Relaxed structures from a DFT study of gaseous SMe; name: methanethiyl radical

They can include metastable forms and fragments. An ion may have rearranged or come apart. Learned potentials proposed many of the starting structures.

The neutral form of the molecule with SMILES C[S] (1 C, 3 H and 1 S atoms, doublet), relaxed in ωB97X-D3(BJ):
5
pbc="F F F"
C -0.132 0.017 0.024
S 1.651 -0.049 -0.045
H -0.52 -0.471 0.919
H -0.497 -0.537 -0.848
H -0.501 1.041 -0.051

The cation of the molecule with SMILES C[S] (1 C, 3 H and 1 S atoms, charge +1, triplet), relaxed in ωB97X-D3(BJ):
5
pbc="F F F"
C -0.13 0.014 0.018
S 1.573 -0.173 -0.217
H -0.407 -0.425 0.988
H -0.661 -0.503 -0.795
H -0.376 1.086 0.006

The anion of the molecule with SMILES C[S] (1 C, 3 H and 1 S atoms, charge -1, singlet), relaxed in ωB97X-D3(BJ):
5
pbc="F F F"
C -0.117 0.013 0.02
S 1.669 -0.191 -0.282
H -0.413 -0.382 1
H -0.721 -0.509 -0.734
H -0.417 1.069 -0.004
